Relaxed structures: AlAs0.5Sb0.5/GaAs0.5625Sb0.4375 on InP(001)

Each layer is strained to the substrate's lattice, and an alloy is one quasirandom cell.

A superlattice of the two layers (Al24As29Ga24Sb19), relaxed in r2SCAN:
96
Lattice="8.3226 0 0 0 8.3226 0 0 0 35.2515" pbc="T T T"
Al 8.31 0.03 0.749
Al 8.257 4.135 0.713
Al 4.169 0.091 0.846
Al 4.249 4.07 0.817
As 2.046 0.043 2.19
As 6.273 0.031 2.192
As 6.286 4.129 2.215
Sb 2.057 4.141 2.282
Al 6.321 6.252 3.549
Al 6.275 2.067 3.643
Al 1.982 6.387 3.672
Al 2.059 1.956 3.764
As 4.204 2.026 5.069
As 8.288 2.041 5.108
Sb 4.191 6.278 5.128
As 8.274 6.291 5.078
Al 8.312 4.168 6.421
Al 8.219 0.005 6.54
Al 4.165 4.02 6.528
Al 4.283 0.125 6.651
Sb 2.054 0.038 8.098
As 6.289 0.053 8.084
Sb 2.041 4.115 8.091
Sb 6.276 4.133 8.097
Al 6.248 6.378 9.524
Al 6.354 1.968 9.647
Al 2.086 6.238 9.653
Al 1.949 2.075 9.775
Sb 4.196 2.042 11.202
As 8.266 2.028 11.214
Sb 4.214 6.291 11.205
Sb 8.28 6.275 11.203
Al 8.189 4.041 12.639
Al 8.314 0.103 12.778
Al 4.317 4.163 12.751
Al 4.163 0.009 12.888
Sb 2.055 4.136 14.124
As 2.042 0.044 14.225
As 6.276 0.032 14.231
As 6.292 4.125 14.229
Al 6.369 6.246 15.572
Al 1.945 6.316 15.609
Al 2.092 2.028 15.714
Al 6.242 2.072 15.675
Sb 4.161 6.237 17.048
As 0.001 2.083 17.052
As 4.169 2.082 17.094
As 8.314 6.239 17.098
Ga 0.052 0.031 18.443
Ga 4.092 0.077 18.535
Ga 0 4.122 18.498
Ga 4.165 4.085 18.579
As 2.044 0.03 19.911
As 2.054 4.13 19.914
Sb 6.265 0.017 19.999
As 6.271 4.118 19.966
Ga 2.049 2.085 21.349
Ga 2.013 6.238 21.256
Ga 6.339 6.131 21.411
Ga 6.261 2.164 21.502
As 0.05 2.098 22.827
As 4.102 2.101 22.798
As 0.068 6.221 22.79
Sb 4.121 6.223 22.835
Ga 0.106 4.162 24.208
Ga 0.086 8.32 24.19
Ga 4.061 0.118 24.283
Ga 4.045 4.045 24.309
As 2.044 0.032 25.72
Sb 6.266 0.038 25.741
As 2.043 4.126 25.723
Sb 6.268 4.126 25.742
Ga 2.075 6.224 27.063
Ga 1.987 2.098 27.171
Ga 6.235 6.244 27.269
Ga 6.364 2.081 27.379
Sb 0.058 6.228 28.748
As 0.076 2.105 28.756
Sb 4.114 2.096 28.761
Sb 4.092 6.219 28.756
Ga 0.126 0.111 30.193
Ga 0.034 4.061 30.288
Ga 4.016 8.319 30.304
Ga 4.136 4.156 30.393
Sb 6.268 0.022 31.656
As 6.278 4.124 31.717
As 2.034 0.029 31.764
As 2.049 4.132 31.764
Ga 1.968 6.235 33.116
Ga 6.365 6.17 33.115
Ga 2.078 2.088 33.203
Ga 6.235 2.134 33.209
As 4.167 2.083 34.618
As 8.311 2.082 34.588
Sb 4.173 6.241 34.574
As 8.317 6.239 34.62
